Relaxed structures from a DFT study of these cases:
- bulk tetragonal (P4mm) BaTiO3; stress-free
- bulk fcc Rh; stress-free
- a shorted capacitor of tetragonal (P4mm) BaTiO3 (001) between Rh(001) electrodes; 16 cation planes thick, ending in TiO2 below and BaO above, fcc Rh strained to fit the film, abrupt single-domain model

They can include metastable forms, forms that only their symmetry keeps from distorting, and reference structures, such as a clean host or a free molecule. Many lattices were held, and may come from another functional. Learned potentials proposed many of the starting structures, and made any amorphous part.

A periodic stack of film and electrode (8 Ba, 24 O, 10 Rh and 8 Ti atoms), relaxed in r2SCAN+rVV10 with its third lattice vector free:
50
Lattice="3.9652 0 0 0 3.9652 0 0 1.9826 42.9052" pbc="T T T"
Ba 0 3.965 0.009
O 0 1.983 1.947
O 1.983 3.965 1.947
Ti 1.983 1.983 2.097
O 1.983 1.983 3.927
Ba 0 3.965 4.07
O 0 1.983 6.018
O 1.983 3.965 6.017
Ti 1.983 1.983 6.169
O 1.983 1.983 7.997
Ba 0 3.965 8.138
O 0 1.983 10.089
O 1.983 3.965 10.089
Ti 1.983 1.983 10.242
O 1.983 1.983 12.069
Ba 0 3.965 12.21
O 0 1.983 14.159
O 1.983 3.965 14.159
Ti 1.983 1.983 14.312
O 1.983 1.983 16.138
Ba 0 3.965 16.279
O 0 1.983 18.23
O 1.983 3.965 18.229
Ti 1.983 1.983 18.382
O 1.983 1.983 20.209
Ba 0 3.965 20.349
O 0 1.983 22.302
O 1.983 3.965 22.301
Ti 1.983 1.983 22.453
O 1.983 1.983 24.276
Ba 0 3.965 24.424
O 0 1.983 26.402
O 1.983 3.965 26.402
Ti 1.983 1.983 26.546
O 1.983 1.983 28.341
Ba 0 3.965 28.503
Rh 1.983 1.983 31.582
Rh 0 3.965 31.65
Rh 0 1.983 33.318
Rh 1.983 3.965 33.331
Rh 1.983 1.983 35.181
Rh 0 3.965 35.181
Rh 0 1.983 37.025
Rh 1.983 3.965 36.989
Rh 1.983 1.983 38.788
Rh 0 3.965 38.785
O 1.983 1.983 40.826
O 0 3.965 40.824
Ti 1.983 3.965 40.911
O 1.983 3.965 42.764

A periodic stack of film and electrode (8 Ba, 24 O, 10 Rh and 8 Ti atoms), relaxed in r2SCAN+rVV10 with its third lattice vector free:
50
Lattice="3.9652 0 0 0 3.9652 0 0 1.9826 42.8606" pbc="T T T"
Ba 0 3.965 0.211
O 1.983 1.983 0.369
Ti 1.983 1.983 2.165
O 0 1.983 2.308
O 1.983 3.965 2.308
Ba 0 3.965 4.287
O 1.983 1.983 4.433
Ti 1.983 1.983 6.258
O 0 1.983 6.407
O 1.983 3.965 6.407
Ba 0 3.965 8.358
O 1.983 1.983 8.497
Ti 1.983 1.983 10.324
O 0 1.983 10.475
O 1.983 3.965 10.475
Ba 0 3.965 12.426
O 1.983 1.983 12.565
Ti 1.983 1.983 14.393
O 0 1.983 14.543
O 1.983 3.965 14.543
Ba 0 3.965 16.491
O 1.983 1.983 16.629
Ti 1.983 1.983 18.456
O 0 1.983 18.607
O 1.983 3.965 18.608
Ba 0 3.965 20.556
O 1.983 1.983 20.696
Ti 1.983 1.983 22.524
O 0 1.983 22.673
O 1.983 3.965 22.674
Ba 0 3.965 24.617
O 1.983 1.983 24.757
Ti 1.983 1.983 26.587
O 0 1.983 26.734
O 1.983 3.965 26.734
Ba 0 3.965 28.668
O 1.983 1.983 28.813
Ti 1.983 1.983 30.666
O 1.983 3.965 30.749
O 0 1.983 30.751
Rh 0 1.983 32.788
Rh 1.983 3.965 32.785
Rh 0 3.965 34.549
Rh 1.983 1.983 34.585
Rh 0 1.983 36.393
Rh 1.983 3.965 36.393
Rh 1.983 1.983 38.242
Rh 0 3.965 38.253
Rh 0 1.983 39.923
Rh 1.983 3.965 39.991
